Relaxed structures: Fdd2 Y3Ge5(011) on Pm-3m MgPd(100)

2 cells of Y3Ge5(011) on 13 of MgPd(100), with [100] along [032]; the film is strained by +2.7% and −1.4% in the plane and −0.2% along its normal. The learned potential PET-MAD placed the film on the substrate, for up to three pairs of terminations. DFT then relaxed up to 6 Å on each side of the interface, with the rest of the substrate held and the rest of the film rigid, and the same atoms of each slab alone.

The interface (60 Ge, 52 Mg, 52 Pd and 36 Y atoms), relaxed in r2SCAN+rVV10:
200
Lattice="-9.4266 -6.2844 0 6.2844 -9.4266 0 0 0 40.32" pbc="T T F"
Mg -3.144 -12.566 6.72
Mg -0.002 -12.566 6.72
Mg -6.287 -9.424 6.72
Mg -3.144 -9.424 6.72
Mg -0.002 -9.424 6.72
Mg 3.14 -9.424 6.72
Mg 6.282 -9.424 6.72
Mg -6.286 -6.282 6.72
Mg -3.144 -6.282 6.72
Mg -0.002 -6.282 6.72
Mg 3.14 -6.282 6.72
Mg -3.144 -3.139 6.72
Mg -0.002 -3.139 6.72
Pd -1.57 -14.139 8.184
Pd -4.712 -10.996 8.184
Pd -1.57 -10.996 8.184
Pd 1.572 -10.996 8.184
Pd -7.854 -7.854 8.184
Pd -4.712 -7.854 8.184
Pd -1.57 -7.854 8.184
Pd 1.572 -7.854 8.184
Pd 4.714 -7.854 8.184
Pd -4.712 -4.712 8.184
Pd -1.57 -4.712 8.184
Pd 1.572 -4.712 8.184
Pd -1.57 -1.57 8.184
Mg -3.14 -12.568 9.796
Mg 0.002 -12.568 9.796
Mg -6.283 -9.426 9.796
Mg -3.14 -9.426 9.796
Mg 0.002 -9.426 9.796
Mg 3.144 -9.426 9.796
Mg -9.425 -6.284 9.796
Mg -6.283 -6.284 9.796
Mg -3.14 -6.284 9.796
Mg 0.002 -6.284 9.796
Mg 3.144 -6.283 9.796
Mg -3.14 -3.141 9.796
Mg 0.002 -3.141 9.796
Pd -1.57 -14.14 11.352
Pd -4.712 -10.997 11.352
Pd -1.57 -10.997 11.352
Pd 1.572 -10.997 11.352
Pd -7.854 -7.855 11.352
Pd -4.712 -7.855 11.352
Pd -1.57 -7.855 11.352
Pd 1.572 -7.855 11.352
Pd 4.715 -7.855 11.352
Pd -4.712 -4.713 11.352
Pd -1.57 -4.713 11.352
Pd 1.572 -4.713 11.352
Pd -1.57 -1.571 11.352
Mg -3.157 -15.664 12.942
Mg -0.008 -12.579 12.931
Mg -0.016 -9.463 12.92
Mg -6.277 -9.414 12.926
Mg 3.16 -9.417 12.93
Mg -6.285 -6.289 12.946
Mg -3.134 -6.31 12.913
Mg -0.014 -6.304 12.918
Mg 3.134 -6.281 12.924
Mg -3.125 -3.131 12.925
Mg -0.026 -3.114 12.901
Mg -3.145 -12.557 12.964
Mg -3.133 -9.465 12.955
Pd 1.514 -4.658 14.419
Pd 1.598 -11.034 14.464
Pd -4.659 -7.895 14.482
Pd -1.565 -7.923 14.521
Pd 1.498 -7.924 14.479
Pd -7.928 -7.813 14.478
Pd 4.688 -7.8 14.537
Pd -4.669 -4.724 14.489
Pd -1.584 -4.713 14.459
Pd -1.559 -1.547 14.535
Pd -1.563 -14.102 14.552
Pd -4.727 -10.996 14.567
Pd -1.562 -11.022 14.573
Mg 3.062 -9.49 16.046
Mg -6.358 -9.334 16.017
Mg -3.123 -6.286 16.016
Mg 2.867 -6.285 15.98
Mg 0.01 -6.229 16.037
Mg 0.142 -12.587 16.087
Mg 0.055 -9.544 16.146
Mg -6.257 -6.29 16.055
Mg -0.087 -3.241 16.065
Mg -3.173 -15.558 16.179
Mg -3.084 -3.155 16.193
Mg -3.017 -12.53 16.256
Mg -3.142 -9.462 16.325
Pd -5.145 -11.062 17.441
Pd -8.058 -7.879 17.387
Pd 4.422 -7.727 17.432
Pd -1.393 -7.808 17.463
Pd -4.592 -4.745 17.702
Pd 1.46 -7.884 17.775
Pd -1.595 -1.493 17.763
Pd 1.751 -11.007 17.947
Pd -1.559 -4.889 17.915
Pd -1.046 -14.11 17.958
Pd -0.967 -11.161 18.042
Pd 1.412 -5.054 18.154
Pd -5.681 -7.197 18.57
Ge -3.266 -6.819 18.701
Ge -3.212 -11.187 18.862
Ge -0.046 -3.072 18.865
Ge -3.215 -13.771 19.029
Ge -6.462 -9.487 19.009
Ge 3.276 -9.251 18.96
Y -3.214 -3.436 19.828
Y 3.616 -6.155 19.89
Y -1.394 -9.007 19.968
Ge 0.758 -6.91 20.04
Y -8.12 -6.811 19.986
Ge -5.938 -4.713 20.145
Ge 0.397 -11.55 20.187
Ge -1.611 -6 20.406
Ge -1.351 -1.261 20.646
Ge -4.216 -9.951 20.779
Y -2.399 -12.507 21.542
Y -4.438 -7.037 21.507
Y 2.203 -9.361 21.588
Y 0.379 -3.93 21.558
Ge -0.43 -10.454 22.426
Ge -7.071 -8.069 22.448
Ge 4.276 -7.378 22.448
Ge 1.923 -6.343 22.442
Ge -7.097 -5.491 22.489
Ge -2.392 -4.882 22.493
Ge -2.426 -2.315 22.624
Ge -2.737 -9.41 22.725
Y -5.079 -3.503 23.244
Y -5.457 -10.62 23.34
Y -0.713 -7.386 23.285
Y -0.32 -0.363 23.343
Ge -3.282 -13.198 24.27
Ge 1.431 -10.056 24.27
Ge -3.449 -6.489 24.27
Ge 1.264 -3.347 24.27
Y -1.775 -10.827 25.162
Y 2.938 -7.685 25.162
Y -6.216 -6.98 25.162
Y -1.503 -3.838 25.162
Ge -0.515 -13.512 25.629
Ge 4.198 -10.37 25.629
Ge -4.247 -9.199 25.637
Ge 0.466 -6.056 25.637
Ge -4.599 -11.808 25.952
Ge 0.114 -8.666 25.952
Ge -4.239 -4.74 25.952
Ge 0.474 -1.598 25.952
Y -2.991 -14.418 26.939
Y 1.722 -11.276 26.939
Y -2.438 -7.25 26.933
Y 2.276 -4.108 26.933
Ge -0.923 -12.275 27.822
Ge 3.79 -9.132 27.822
Ge -5.21 -8.334 27.823
Ge -0.497 -5.192 27.823
Ge -0.899 -9.708 28.024
Ge -7.588 -7.364 28.022
Ge 3.814 -6.566 28.024
Ge -2.874 -4.221 28.022
Y -3.547 -10.831 28.644
Y 1.166 -7.689 28.644
Y -5.54 -5.353 28.643
Y -0.826 -2.211 28.643
Ge -1.934 -13.943 29.64
Ge 2.78 -10.8 29.64
Ge -3.26 -8.043 29.644
Ge 1.453 -4.9 29.644
Y 0.007 -11.206 30.482
Y -6.557 -8.767 30.48
Y 4.72 -8.064 30.482
Y -1.844 -5.625 30.48
Ge -5.257 -11.375 31.067
Ge -0.543 -8.233 31.067
Ge -4.377 -3.991 31.075
Ge 0.336 -0.849 31.075
Ge -2.68 -12.071 31.242
Ge 2.033 -8.929 31.242
Ge -4.717 -6.63 31.241
Ge -0.004 -3.487 31.241
Y -3.059 -9.212 32.334
Y 1.655 -6.07 32.334
Y -7.219 -5.177 32.329
Y -2.506 -2.035 32.329
Ge 1.082 -12.532 33.372
Ge -1.387 -11.734 33.441
Ge -5.745 -10.273 33.365
Ge 5.796 -9.389 33.372
Ge 3.326 -8.592 33.441
Ge -5.53 -7.684 33.445
Ge -1.031 -7.131 33.365
Ge -0.817 -4.542 33.445
Y -4.118 -12.708 33.669
Y 0.595 -9.566 33.669
Y -3.579 -5.542 33.671
Y 1.135 -2.4 33.671

The strained slab of Fdd2 Y3Ge5(011) alone (60 Ge and 36 Y atoms), relaxed in r2SCAN+rVV10:
96
Lattice="-9.4266 -6.2844 0 6.2844 -9.4266 0 0 0 28" pbc="T T F"
Ge -0.694 -2.493 6.529
Ge -3.458 -11.601 6.613
Ge 4.001 -9.856 6.625
Ge -3.091 -6.866 6.553
Y -1.465 -9.104 7.648
Ge -4.134 -14.042 7.67
Y -8.294 -6.673 7.735
Y 3.239 -5.721 7.735
Y -3.248 -3.693 7.687
Ge -1.459 -5.997 8.018
Ge -6.567 -9.11 8.123
Ge 0.395 -11.542 8.195
Ge -4.15 -9.971 8.337
Ge 0.74 -7.085 8.307
Ge -6.157 -4.639 8.271
Ge -1.321 -1.435 8.714
Y -4.459 -7.003 9.228
Y 2.285 -9.438 9.273
Y 0.285 -3.92 9.334
Y -2.383 -12.471 9.365
Ge 4.271 -7.316 10.114
Ge -0.467 -10.451 10.288
Ge -7.112 -8.047 10.303
Ge -2.383 -4.987 10.273
Ge -2.824 -9.367 10.446
Ge 1.895 -6.285 10.443
Ge -7.194 -5.489 10.429
Ge -2.519 -2.432 10.572
Y -5.476 -10.563 11.083
Y -0.73 -7.459 11.095
Y -5.119 -3.521 11.073
Y -0.36 -0.332 11.174
Ge -3.315 -13.206 12.061
Ge 1.398 -10.064 12.061
Ge -3.482 -6.496 12.062
Ge 1.231 -3.354 12.062
Y -1.808 -10.834 12.954
Y 2.905 -7.692 12.954
Y -6.249 -6.988 12.954
Y -1.536 -3.845 12.954
Ge -0.548 -13.52 13.421
Ge 4.165 -10.377 13.421
Ge -4.28 -9.206 13.429
Ge 0.433 -6.064 13.429
Ge -4.632 -11.815 13.743
Ge 0.081 -8.673 13.743
Ge -4.272 -4.747 13.744
Ge 0.441 -1.605 13.744
Y -3.024 -14.425 14.731
Y 1.689 -11.283 14.731
Y -2.47 -7.258 14.725
Y 2.243 -4.115 14.725
Ge -0.956 -12.282 15.613
Ge 3.757 -9.14 15.613
Ge -5.243 -8.341 15.615
Ge -0.53 -5.199 15.615
Ge -0.932 -9.715 15.815
Ge -7.621 -7.371 15.813
Ge 3.781 -6.573 15.815
Ge -2.907 -4.229 15.813
Y -3.58 -10.838 16.436
Y 1.133 -7.696 16.436
Y -5.573 -5.361 16.435
Y -0.859 -2.218 16.435
Ge -1.967 -13.95 17.432
Ge 2.747 -10.808 17.432
Ge -3.293 -8.05 17.435
Ge 1.42 -4.908 17.435
Y -0.026 -11.213 18.274
Y -6.59 -8.774 18.272
Y 4.687 -8.071 18.274
Y -1.877 -5.632 18.272
Ge -5.29 -11.383 18.859
Ge -0.576 -8.241 18.859
Ge -4.41 -3.998 18.866
Ge 0.303 -0.856 18.866
Ge -2.713 -12.078 19.034
Ge 2 -8.936 19.034
Ge -4.75 -6.637 19.032
Ge -0.037 -3.495 19.032
Y -3.092 -9.219 20.125
Y 1.622 -6.077 20.125
Y -7.252 -5.184 20.121
Y -2.538 -2.042 20.121
Ge 1.049 -12.539 21.163
Ge -1.42 -11.742 21.233
Ge -5.778 -10.28 21.157
Ge 5.763 -9.397 21.163
Ge 3.293 -8.6 21.233
Ge -5.563 -7.691 21.236
Ge -1.064 -7.138 21.157
Ge -0.85 -4.549 21.236
Y -4.151 -12.715 21.461
Y 0.562 -9.573 21.461
Y -3.612 -5.549 21.463
Y 1.102 -2.407 21.463

The interface (60 Ge, 52 Mg, 52 Pd and 36 Y atoms), relaxed in r2SCAN+rVV10:
200
Lattice="-9.4266 -6.2844 0 6.2844 -9.4266 0 0 0 40.96" pbc="T T F"
Mg -3.144 -12.566 6.705
Mg -0.002 -12.566 6.705
Mg -6.287 -9.424 6.705
Mg -3.144 -9.424 6.705
Mg -0.002 -9.424 6.705
Mg 3.14 -9.424 6.705
Mg 6.282 -9.424 6.705
Mg -6.286 -6.282 6.705
Mg -3.144 -6.282 6.705
Mg -0.002 -6.282 6.705
Mg 3.14 -6.282 6.705
Mg -3.144 -3.139 6.705
Mg -0.002 -3.139 6.705
Pd -1.57 -14.139 8.169
Pd -4.712 -10.996 8.169
Pd -1.57 -10.996 8.169
Pd 1.572 -10.996 8.169
Pd -7.854 -7.854 8.169
Pd -4.712 -7.854 8.169
Pd -1.57 -7.854 8.169
Pd 1.572 -7.854 8.169
Pd 4.714 -7.854 8.169
Pd -4.712 -4.712 8.169
Pd -1.57 -4.712 8.169
Pd 1.572 -4.712 8.169
Pd -1.57 -1.57 8.169
Mg -3.14 -12.568 9.781
Mg 0.002 -12.568 9.781
Mg -6.283 -9.426 9.781
Mg -3.14 -9.426 9.781
Mg 0.002 -9.426 9.781
Mg 3.144 -9.426 9.781
Mg -9.425 -6.284 9.781
Mg -6.283 -6.284 9.781
Mg -3.14 -6.284 9.781
Mg 0.002 -6.284 9.781
Mg 3.144 -6.283 9.781
Mg -3.14 -3.141 9.781
Mg 0.002 -3.141 9.781
Pd -1.57 -14.14 11.336
Pd -4.712 -10.997 11.336
Pd -1.57 -10.997 11.336
Pd 1.572 -10.997 11.336
Pd -7.854 -7.855 11.336
Pd -4.712 -7.855 11.336
Pd -1.57 -7.855 11.336
Pd 1.572 -7.855 11.336
Pd 4.715 -7.855 11.336
Pd -4.712 -4.713 11.336
Pd -1.57 -4.713 11.336
Pd 1.572 -4.713 11.336
Pd -1.57 -1.571 11.336
Mg -3.137 -15.69 12.904
Mg -3.142 -12.559 12.919
Mg -0.021 -12.566 12.901
Mg -6.299 -9.44 12.902
Mg -3.127 -9.415 12.904
Mg 0.003 -9.436 12.901
Mg 3.147 -9.437 12.889
Mg -6.293 -6.275 12.894
Mg -3.172 -6.288 12.891
Mg 0.032 -6.292 12.877
Mg 3.175 -6.293 12.913
Mg -3.135 -3.154 12.906
Mg 0 -3.16 12.88
Pd -7.873 -7.845 14.418
Pd -1.512 -7.801 14.436
Pd -1.571 -14.122 14.546
Pd -1.555 -11.002 14.526
Pd 1.546 -11.03 14.485
Pd -4.706 -10.926 14.465
Pd -4.776 -7.871 14.489
Pd 1.6 -7.866 14.48
Pd 4.751 -7.893 14.521
Pd -1.544 -4.791 14.455
Pd 1.571 -4.784 14.491
Pd -4.771 -4.685 14.483
Pd -1.543 -1.571 14.468
Mg 3.152 -9.472 15.95
Mg -0.039 -3.216 15.924
Mg -3.181 -12.551 16.046
Mg -2.993 -9.235 15.985
Mg -3.205 -6.253 15.971
Mg -3.153 -3.188 16.016
Mg 0.021 -9.433 16.072
Mg -6.517 -9.329 16.113
Mg -6.308 -6.273 16.058
Mg 3.198 -6.264 16.065
Mg 0.007 -12.536 16.201
Mg 0.095 -6.478 16.166
Mg -9.277 -6.397 16.155
Pd -4.622 -10.643 17.238
Pd -1.438 -4.844 17.402
Pd 4.787 -8.034 17.532
Pd -1.655 -1.543 17.511
Pd 1.668 -10.944 17.61
Pd -4.738 -4.821 17.618
Pd -1.707 -13.935 17.708
Pd -1.709 -10.917 17.662
Pd 1.898 -7.992 17.678
Pd -4.783 -7.785 17.719
Pd -2.042 -7.55 17.943
Pd 1.615 -5.098 17.918
Pd 0.888 -2.466 18.166
Ge -6.187 -9.45 18.94
Y -7.072 -6.621 19.244
Y -5.149 -12.164 19.323
Y -0.254 -9.05 19.295
Y -2.611 -3.419 19.349
Ge -3.217 -9.767 19.392
Ge -0.762 -5.954 19.537
Ge -3.343 -14.535 19.666
Ge -0.536 -1.321 19.804
Ge 1.17 -11.498 19.932
Ge 1.592 -6.825 19.867
Ge -5.255 -4.523 20.006
Y 3.188 -9.301 20.673
Y -3.518 -6.965 20.658
Y -1.539 -12.36 20.758
Y 1.16 -3.799 20.853
Ge -6.168 -7.925 21.685
Ge -4.246 -13.455 21.794
Ge -1.926 -9.368 21.768
Ge -1.508 -4.829 21.75
Ge 0.456 -10.265 21.929
Ge 2.767 -6.126 21.996
Ge -1.529 -2.216 21.962
Ge -6.307 -5.349 22.085
Y -4.513 -10.418 22.536
Y 0.134 -7.314 22.59
Y -8.886 -6.534 22.591
Y -4.144 -3.385 22.644
Ge -7.208 -9.426 23.531
Ge -2.575 -6.423 23.522
Ge -2.334 -13.121 23.553
Ge 2.449 -9.969 23.555
Y -0.866 -10.73 24.451
Y 3.847 -7.588 24.451
Y -5.307 -6.883 24.451
Y -0.594 -3.741 24.451
Ge -3.338 -9.102 24.927
Ge 1.375 -5.96 24.927
Ge -5.891 -3.989 24.918
Ge -1.177 -0.847 24.918
Ge -3.69 -11.711 25.241
Ge 1.023 -8.569 25.241
Ge -8.043 -7.785 25.241
Ge -3.33 -4.643 25.241
Y -2.082 -14.321 26.229
Y 2.631 -11.179 26.229
Y -6.242 -10.296 26.222
Y -1.529 -7.153 26.222
Ge -0.014 -12.178 27.111
Ge 4.699 -9.036 27.111
Ge -4.301 -8.237 27.112
Ge 0.412 -5.095 27.112
Ge -4.703 -12.753 27.313
Ge 0.01 -9.611 27.313
Ge -6.679 -7.267 27.311
Ge -1.965 -4.125 27.311
Y -2.638 -10.734 27.933
Y 2.075 -7.592 27.933
Y -4.631 -5.256 27.932
Y 0.083 -2.114 27.932
Ge -1.031 -13.763 28.915
Ge 3.682 -10.62 28.915
Ge -2.435 -7.903 28.915
Ge 2.278 -4.761 28.915
Y -3.84 -14.272 29.776
Y 0.874 -11.13 29.776
Y -5.611 -8.641 29.774
Y -0.897 -5.499 29.774
Ge -4.391 -11.326 30.227
Ge 0.322 -8.183 30.227
Ge -8.12 -7.009 30.229
Ge -3.407 -3.866 30.229
Ge -1.871 -12.026 30.57
Ge 2.843 -8.884 30.57
Ge -3.722 -6.46 30.568
Ge 0.992 -3.317 30.568
Y -2.076 -9.123 31.603
Y 2.638 -5.981 31.603
Y -6.325 -5.151 31.599
Y -1.612 -2.008 31.599
Ge -4.721 -10.044 32.465
Ge -0.008 -6.902 32.465
Ge -9.17 -6.203 32.463
Ge -4.456 -3.061 32.463
Ge -0.566 -11.656 32.668
Ge 4.147 -8.514 32.668
Ge -4.574 -7.512 32.669
Ge 0.139 -4.37 32.669
Y -3.338 -12.653 33.193
Y 1.375 -9.51 33.193
Y -7.3 -8.487 33.192
Y -2.587 -5.345 33.192
Ge -5.87 -11.007 34.307
Ge -1.156 -7.865 34.307
Ge -7.85 -5.516 34.309
Ge -3.137 -2.374 34.309

The strained slab of Fdd2 Y3Ge5(011) alone (60 Ge and 36 Y atoms), relaxed in r2SCAN+rVV10:
96
Lattice="-9.4266 -6.2844 0 6.2844 -9.4266 0 0 0 28" pbc="T T F"
Y -5.14 -12.031 6.528
Y -0.427 -8.889 6.528
Y -7.206 -6.599 6.529
Y -2.493 -3.457 6.529
Ge -3.517 -14.525 6.77
Ge 1.196 -11.383 6.77
Ge -3.094 -9.914 6.848
Ge -5.528 -9.057 6.767
Ge 1.619 -6.772 6.847
Ge -0.815 -5.915 6.768
Ge -5.233 -4.534 6.848
Ge -0.52 -1.391 6.849
Y -1.536 -12.426 7.972
Y 3.177 -9.283 7.972
Y -3.513 -6.936 7.973
Y 1.2 -3.794 7.973
Ge -4.269 -13.487 8.957
Ge 0.444 -10.344 8.957
Ge -6.193 -7.963 8.957
Ge -1.48 -4.821 8.957
Ge -1.943 -9.327 9.096
Ge 2.771 -6.185 9.096
Ge -6.218 -5.371 9.098
Ge -1.505 -2.228 9.098
Y -4.564 -10.454 9.724
Y 0.15 -7.312 9.724
Y -8.884 -6.526 9.726
Y -4.17 -3.384 9.725
Ge -2.369 -13.118 10.715
Ge 2.344 -9.975 10.715
Ge -2.554 -6.419 10.716
Ge 2.159 -3.276 10.716
Y -0.879 -10.736 11.598
Y 3.834 -7.594 11.598
Y -5.319 -6.889 11.598
Y -0.606 -3.747 11.598
Ge -3.35 -9.107 12.073
Ge 1.363 -5.965 12.073
Ge -5.903 -3.995 12.065
Ge -1.19 -0.852 12.065
Ge -3.703 -11.717 12.387
Ge 1.01 -8.574 12.387
Ge -8.056 -7.791 12.388
Ge -3.342 -4.649 12.388
Y -2.095 -14.327 13.375
Y 2.619 -11.184 13.375
Y -6.254 -10.301 13.368
Y -1.541 -7.159 13.368
Ge -0.027 -12.183 14.257
Ge 4.687 -9.041 14.257
Ge -4.313 -8.243 14.259
Ge 0.4 -5.101 14.259
Ge -4.716 -12.759 14.459
Ge -0.003 -9.617 14.459
Ge -6.691 -7.272 14.457
Ge -1.978 -4.13 14.457
Y -2.651 -10.74 15.08
Y 2.063 -7.598 15.08
Y -4.643 -5.262 15.078
Y 0.07 -2.12 15.078
Ge -1.043 -13.768 16.061
Ge 3.67 -10.626 16.061
Ge -2.447 -7.909 16.061
Ge 2.266 -4.767 16.061
Y -3.852 -14.278 16.922
Y 0.861 -11.136 16.922
Y -5.623 -8.646 16.921
Y -0.91 -5.504 16.921
Ge -4.404 -11.331 17.373
Ge 0.309 -8.189 17.373
Ge -8.133 -7.014 17.375
Ge -3.42 -3.872 17.375
Ge -1.883 -12.032 17.716
Ge 2.83 -8.89 17.716
Ge -3.734 -6.465 17.714
Ge 0.979 -3.323 17.714
Y -2.088 -9.129 18.749
Y 2.625 -5.987 18.749
Y -6.337 -5.156 18.745
Y -1.624 -2.014 18.745
Ge -4.733 -10.05 19.612
Ge -0.02 -6.907 19.612
Ge -9.182 -6.209 19.61
Ge -4.469 -3.067 19.61
Ge -0.579 -11.662 19.814
Ge 4.135 -8.52 19.814
Ge -4.587 -7.518 19.815
Ge 0.127 -4.375 19.815
Y -3.35 -12.658 20.339
Y 1.363 -9.516 20.339
Y -7.313 -8.493 20.339
Y -2.599 -5.351 20.339
Ge -5.882 -11.013 21.453
Ge -1.169 -7.87 21.453
Ge -7.862 -5.522 21.455
Ge -3.149 -2.379 21.455

The interface (60 Ge, 52 Mg, 52 Pd and 36 Y atoms), relaxed in r2SCAN+rVV10:
200
Lattice="-9.4266 -6.2844 0 6.2844 -9.4266 0 0 0 40.32" pbc="T T F"
Pd -1.572 -14.14 6.559
Pd -4.715 -10.998 6.559
Pd -1.572 -10.998 6.559
Pd 1.57 -10.998 6.559
Pd -7.857 -7.856 6.559
Pd -4.715 -7.856 6.559
Pd -1.572 -7.856 6.559
Pd 1.57 -7.856 6.559
Pd 4.712 -7.856 6.559
Pd -4.715 -4.714 6.559
Pd -1.572 -4.714 6.559
Pd 1.57 -4.714 6.559
Pd -1.572 -1.572 6.559
Mg -3.143 -12.569 7.953
Mg -0.001 -12.569 7.953
Mg -6.285 -9.427 7.953
Mg -3.143 -9.427 7.953
Mg -0.001 -9.427 7.953
Mg 3.141 -9.427 7.953
Mg -6.285 -6.285 7.953
Mg -3.143 -6.285 7.953
Mg -0.001 -6.285 7.953
Mg 3.141 -6.285 7.953
Mg -3.143 -3.143 7.953
Mg -0.001 -3.143 7.953
Mg -0.001 -0.001 7.953
Pd -1.57 -14.139 9.559
Pd -4.713 -10.997 9.559
Pd -1.57 -10.997 9.559
Pd 1.572 -10.997 9.559
Pd -7.855 -7.854 9.559
Pd -4.713 -7.854 9.559
Pd -1.57 -7.854 9.559
Pd 1.572 -7.854 9.559
Pd 4.714 -7.854 9.559
Pd -4.713 -4.712 9.559
Pd -1.57 -4.712 9.559
Pd 1.572 -4.712 9.559
Pd -1.57 -1.57 9.559
Mg -3.144 -12.569 11.091
Mg -0.001 -12.569 11.091
Mg -6.286 -9.426 11.091
Mg -3.144 -9.426 11.091
Mg -0.001 -9.426 11.091
Mg 3.141 -9.426 11.091
Mg -6.286 -6.284 11.091
Mg -3.144 -6.284 11.091
Mg -0.001 -6.284 11.091
Mg 3.141 -6.284 11.091
Mg -3.144 -3.142 11.091
Mg -0.001 -3.142 11.091
Mg -0.001 0 11.091
Pd 1.558 -11.001 12.649
Pd 1.579 -7.858 12.641
Pd -1.563 -4.711 12.646
Pd -1.586 -14.142 12.674
Pd -4.697 -10.994 12.674
Pd -1.577 -11.012 12.656
Pd -7.856 -7.864 12.662
Pd -4.717 -7.857 12.667
Pd -1.59 -7.862 12.659
Pd 4.738 -7.854 12.67
Pd -4.746 -4.717 12.655
Pd 1.568 -4.703 12.657
Pd -1.569 -1.569 12.658
Mg -6.273 -9.42 14.249
Mg -0.046 -9.438 14.219
Mg 3.176 -9.436 14.228
Mg -3.14 -6.27 14.205
Mg -0.011 -6.304 14.211
Mg 3.182 -6.254 14.218
Mg -3.151 -3.149 14.2
Mg -0.025 -3.124 14.248
Mg -3.121 -12.566 14.293
Mg -0.049 -12.583 14.282
Mg -3.128 -9.451 14.263
Mg -6.342 -6.307 14.27
Mg 0.003 -0.019 14.265
Pd 1.559 -10.986 15.724
Pd 1.612 -7.866 15.686
Pd 4.743 -7.9 15.848
Pd -4.642 -7.816 15.808
Pd -4.724 -4.786 15.769
Pd -1.581 -4.73 15.798
Pd 1.501 -4.687 15.768
Pd -4.6 -11.002 15.941
Pd -7.965 -7.876 15.895
Pd -1.633 -7.827 15.86
Pd -1.576 -1.586 15.916
Pd -1.648 -14.156 15.963
Pd -1.622 -10.992 15.979
Mg -6.239 -9.438 17.217
Mg 0.071 -9.318 17.23
Mg 3.159 -6.28 17.194
Mg -3.229 -3.197 17.209
Mg -0.038 -6.246 17.325
Mg 0.006 -12.543 17.396
Mg -6.254 -6.32 17.383
Mg 3.107 -9.443 17.462
Mg -3.103 -6.28 17.544
Mg 6.191 -9.464 17.569
Mg -3.157 -9.354 17.591
Mg -0.15 -3.249 17.595
Mg -3.183 -12.612 17.666
Ge -7.717 -8.104 18.955
Ge 1.639 -7.237 19.095
Ge -4.819 -4.59 19.095
Ge -1.151 -10.712 19.166
Ge 1.289 -9.737 19.68
Ge -1.63 -4.89 19.859
Y -1.067 -7.838 20.146
Y -5.949 -10.962 20.156
Y -7.672 -5.334 20.184
Y -3.04 -2.306 20.229
Ge -4.073 -13.357 20.444
Ge -3.773 -8.918 20.403
Ge 5.175 -9.553 20.502
Ge -6.059 -7.939 20.765
Ge 0.755 -5.563 20.845
Ge 0.466 -12.468 20.864
Y -4.117 -5.808 21.702
Y 0.52 -2.575 21.662
Y -2.269 -11.27 21.792
Y 2.545 -8.1 21.786
Ge -0.251 -9.219 22.622
Ge -4.985 -12.295 22.667
Ge -2.63 -8.215 22.721
Ge -2.131 -3.629 22.653
Ge 4.099 -10.485 22.829
Ge -6.888 -6.739 22.758
Ge -0.599 -13.615 22.872
Ge 2.081 -4.984 22.938
Y -3.275 -14.784 23.456
Y -5.255 -9.297 23.49
Y -0.554 -6.202 23.519
Y 1.475 -11.65 23.558
Ge -3.096 -11.934 24.482
Ge 1.618 -8.792 24.482
Ge -7.976 -8.367 24.483
Ge -3.263 -5.225 24.483
Y -1.589 -9.562 25.374
Y 3.125 -6.42 25.374
Y -6.029 -5.716 25.374
Y -1.316 -2.573 25.374
Ge -0.328 -12.248 25.841
Ge 4.385 -9.106 25.841
Ge -4.06 -7.934 25.85
Ge 0.653 -4.792 25.85
Ge -4.413 -10.543 26.164
Ge 0.301 -7.401 26.164
Ge -8.765 -6.617 26.164
Ge -4.052 -3.475 26.164
Y -6.964 -9.128 27.145
Y -2.251 -5.986 27.145
Y -2.804 -13.153 27.152
Y 1.909 -10.011 27.152
Ge -0.736 -11.01 28.034
Ge 3.977 -7.868 28.034
Ge -5.023 -7.07 28.035
Ge -0.31 -3.927 28.035
Ge -5.426 -11.585 28.236
Ge -0.713 -8.443 28.236
Ge -7.401 -6.099 28.234
Ge -2.688 -2.957 28.234
Y -3.361 -9.567 28.857
Y 1.353 -6.424 28.857
Y -5.353 -4.089 28.855
Y -0.64 -0.947 28.855
Ge -1.747 -12.678 29.853
Ge 2.966 -9.536 29.853
Ge -3.073 -6.778 29.856
Ge 1.64 -3.636 29.856
Y -4.519 -13.083 30.695
Y 0.194 -9.941 30.695
Y -6.37 -7.502 30.693
Y -1.657 -4.36 30.693
Ge -2.619 -15.295 31.287
Ge 2.094 -12.153 31.287
Ge -5.07 -10.111 31.28
Ge -0.357 -6.969 31.28
Ge -2.493 -10.806 31.455
Ge 2.22 -7.664 31.455
Ge -4.53 -5.365 31.453
Ge 0.183 -2.223 31.453
Y -0.748 -13.339 32.541
Y 3.966 -10.197 32.541
Y -2.872 -7.947 32.546
Y 1.841 -4.805 32.546
Ge -3.444 -14.409 33.584
Ge 1.269 -11.267 33.584
Ge -5.558 -9.008 33.577
Ge -0.845 -5.866 33.577
Ge -1.2 -10.47 33.654
Ge 3.513 -7.328 33.654
Ge -5.343 -6.419 33.657
Ge -0.63 -3.277 33.657
Y -3.931 -11.444 33.882
Y 0.782 -8.301 33.882
Y -8.105 -7.42 33.883
Y -3.392 -4.277 33.883
